Relaxed crystal structures

NaFe2Al6Si3 (P6/mmm), relaxed in PBE:
{"group": "P6/mmm", "cell": {"a": 7.704, "c": 3.808}, "sites": [["Na", "1a", 0, 0, 0], ["Fe", "2c", "1/3", "2/3", 0], ["Si", "3f", 0.5, 0, 0], ["Al", "6m", 0.2089, 0.4178, 0.5]]}

SrFe2Al6Si3 (P6/mmm), relaxed in r2SCAN:
{"group": "P6/mmm", "cell": {"a": 7.611, "c": 3.918}, "sites": [["Sr", "1a", 0, 0, 0], ["Fe", "2c", "1/3", "2/3", 0], ["Si", "3f", 0.5, 0, 0], ["Al", "6m", 0.2122, 0.4244, 0.5]]}

LaNi2Be3Al6 (P6/mmm), relaxed in PBE:
{"group": "P6/mmm", "cell": {"a": 7.479, "c": 3.77}, "sites": [["La", "1a", 0, 0, 0], ["Ni", "2c", "1/3", "2/3", 0], ["Be", "3f", 0.5, 0, 0], ["Al", "6m", 0.2103, 0.4206, 0.5]]}

SrNi2Be3Al6 (P6/mmm), relaxed in PBE:
{"group": "P6/mmm", "cell": {"a": 7.555, "c": 3.75}, "sites": [["Sr", "1a", 0, 0, 0], ["Ni", "2c", "1/3", "2/3", 0], ["Be", "3f", 0.5, 0, 0], ["Al", "6m", 0.2114, 0.4228, 0.5]]}

NaFe2Al6Si3 (P6/mmm), relaxed in r2SCAN:
{"group": "P6/mmm", "cell": {"a": 7.641, "c": 3.794}, "sites": [["Na", "1a", 0, 0, 0], ["Fe", "2c", "1/3", "2/3", 0], ["Si", "3f", 0.5, 0, 0], ["Al", "6m", 0.2099, 0.4198, 0.5]]}
